Relaxed crystal structures

BaHfS3 (Pnma), relaxed in r2SCAN:
{"group": "Pnma", "cell": {"a": 7.059, "b": 9.959, "c": 7.012}, "sites": [["Ba", "4c", 0.0412, 0.25, 0.0082], ["Hf", "4b", 0, 0, 0.5], ["S", "4c", 0.9961, 0.25, 0.5591], ["S", "8d", 0.2144, 0.9692, 0.7853]]}

NaScHf2S6 (P-31m), relaxed in r2SCAN:
{"group": "P-31m", "cell": {"a": 6.347, "c": 6.941}, "sites": [["Sc", "1a", 0, 0, 0], ["Na", "1b", 0, 0, 0.5], ["Hf", "2c", "1/3", "2/3", 0], ["S", "6k", 0.3378, 0, 0.2071]]}

TlScHf2S6 (P-31m), relaxed in r2SCAN:
{"group": "P-31m", "cell": {"a": 6.368, "c": 7.834}, "sites": [["Sc", "1a", 0, 0, 0], ["Tl", "1b", 0, 0, 0.5], ["Hf", "2c", "1/3", "2/3", 0], ["S", "6k", 0.3386, 0, 0.1826]]}

LiScHf2S6 (P-31m), relaxed in r2SCAN:
{"group": "P-31m", "cell": {"a": 6.317, "c": 6.273}, "sites": [["Sc", "1a", 0, 0, 0], ["Li", "1b", 0, 0, 0.5], ["Hf", "2c", "1/3", "2/3", 0], ["S", "6k", 0.3364, 0, 0.2308]]}

NaScHf2S6 (C2/m), relaxed in r2SCAN:
{"group": "C2/m", "cell": {"a": 6.377, "b": 11.018, "c": 7.157, "beta": 107.6}, "sites": [["Sc", "2b", 0, 0.5, 0], ["Hf", "4g", 0, 0.1668, 0], ["Na", "2c", 0, 0, 0.5], ["S", "4i", 0.2326, 0, 0.2101], ["S", "8j", 0.2405, 0.3312, 0.2093]]}

SrMgHf2S6 (C2/m), relaxed in r2SCAN:
{"group": "C2/m", "cell": {"a": 6.42, "b": 11.045, "c": 7.409, "beta": 107.91}, "sites": [["Mg", "2b", 0, 0.5, 0], ["Hf", "4g", 0, 0.1666, 0], ["Sr", "2c", 0, 0, 0.5], ["S", "4i", 0.2289, 0, 0.2057], ["S", "8j", 0.2427, 0.3299, 0.202]]}

YbMgHf2S6 (C2/m), relaxed in r2SCAN:
{"group": "C2/m", "cell": {"a": 6.424, "b": 10.983, "c": 6.808, "beta": 109.14}, "sites": [["Mg", "2b", 0, 0.5, 0], ["Hf", "4g", 0, 0.1673, 0], ["Yb", "2c", 0, 0, 0.5], ["S", "4i", 0.2342, 0, 0.227], ["S", "8j", 0.2482, 0.3313, 0.2224]]}

MgHfS3 (C2/m), relaxed in r2SCAN:
{"group": "C2/m", "cell": {"a": 6.446, "b": 10.89, "c": 6.48, "beta": 109.99}, "sites": [["Mg", "2b", 0, 0.5, 0], ["Hf", "4g", 0, 0.1681, 0], ["Mg", "2c", 0, 0, 0.5], ["S", "4i", 0.2295, 0, 0.2446], ["S", "8j", 0.2532, 0.3338, 0.2332]]}

SrSc2Hf4S12 (C2/m), relaxed in r2SCAN:
{"group": "I2/m", "cell": {"a": 6.383, "b": 11.034, "c": 14.493, "beta": 106.17}, "sites": [["Sr", "2a", 0, 0, 0], ["Sc", "4i", 0.4992, 0, 0.7393], ["Hf", "8j", -0.002, 0.1665, 0.2585], ["S", "4i", 0.224, 0, 0.358], ["S", "4i", 0.7706, 0, 0.1525], ["S", "8j", 0.2371, 0.3351, 0.3502], ["S", "8j", 0.7708, 0.3262, 0.1458]]}

NaLiSc2Hf4S12 (C2/m), relaxed in r2SCAN:
{"group": "C2/m", "cell": {"a": 6.368, "b": 10.993, "c": 13.708, "beta": 108.13}, "sites": [["Li", "2a", 0, 0, 0], ["Na", "2c", 0, 0, 0.5], ["Sc", "4i", 0.4933, 0, 0.2377], ["Hf", "8j", 0.9931, 0.167, 0.2378], ["S", "4i", 0.2284, 0, 0.348], ["S", "8j", 0.2362, 0.3314, 0.3476], ["S", "4i", 0.76, 0, 0.1272], ["S", "8j", 0.7493, 0.3322, 0.1279]]}

NaLiSc2Hf4S12 (C2/m), relaxed in r2SCANh:
{"group": "C2/m", "cell": {"a": 6.365, "b": 10.997, "c": 13.701, "beta": 108.13}, "sites": [["Li", "2a", 0, 0, 0], ["Na", "2c", 0, 0, 0.5], ["Sc", "4i", 0.4933, 0, 0.2377], ["Hf", "8j", 0.9931, 0.167, 0.2377], ["S", "4i", 0.2281, 0, 0.3479], ["S", "8j", 0.236, 0.3314, 0.3474], ["S", "4i", 0.7601, 0, 0.1273], ["S", "8j", 0.7494, 0.3323, 0.128]]}

SrMnHf2S6 (C2/m), relaxed in r2SCAN:
{"group": "C2/m", "cell": {"a": 6.402, "b": 11.026, "c": 7.416, "beta": 108}, "sites": [["Mn", "2b", 0, 0.5, 0], ["Hf", "4g", 0, 0.1663, 0], ["Sr", "2c", 0, 0, 0.5], ["S", "4i", 0.2302, 0, 0.2061], ["S", "8j", 0.2427, 0.3301, 0.2021]]}

NaLiSc2Hf4S12 (Cm), relaxed in r2SCAN:
{"group": "Cm", "cell": {"a": 6.363, "b": 10.984, "c": 13.193, "beta": 90.05}, "sites": [["Li", "2a", 0.0004, 0, 0.0002], ["Na", "2a", 0.3338, 0, 0.5022], ["Sc", "2a", 0.3363, 0, 0.2293], ["Sc", "2a", 0.6654, 0, 0.7652], ["Hf", "4b", 0.8362, 0.167, 0.2369], ["Hf", "4b", 0.1656, 0.167, 0.7652], ["S", "2a", 1.0023, 0, 0.3435], ["S", "4b", 0.0035, 0.3334, 0.3434], ["S", "2a", 0.6802, 0, 0.1258], ["S", "4b", 0.6635, 0.3301, 0.126], ["S", "2a", 0.0045, 0, 0.6561], ["S", "4b", 0.9957, 0.3315, 0.6565], ["S", "2a", 0.325, 0, 0.8745], ["S", "4b", 0.3359, 0.3322, 0.8737]]}

NaLiSc2Hf4S12 (Cm), relaxed in r2SCAN:
{"group": "Cm", "cell": {"a": 6.373, "b": 11.02, "c": 13.601, "beta": 99.34}, "sites": [["Li", "2a", 0.1779, 0, 0.0352], ["Na", "2a", 0.0034, 0, 0.5056], ["Sc", "2a", 0.5823, 0, 0.2464], ["Sc", "2a", 0.4239, 0, 0.755], ["Hf", "4b", 0.0818, 0.167, 0.2464], ["Hf", "4b", 0.9161, 0.1697, 0.7553], ["S", "2a", 0.2795, 0, 0.3524], ["S", "4b", 0.288, 0.3313, 0.3521], ["S", "2a", 0.8847, 0, 0.1384], ["S", "4b", 0.8748, 0.3321, 0.1389], ["S", "2a", 0.7234, 0, 0.6479], ["S", "4b", 0.7127, 0.3321, 0.6477], ["S", "2a", 0.1188, 0, 0.8598], ["S", "4b", 0.1258, 0.3309, 0.8609]]}
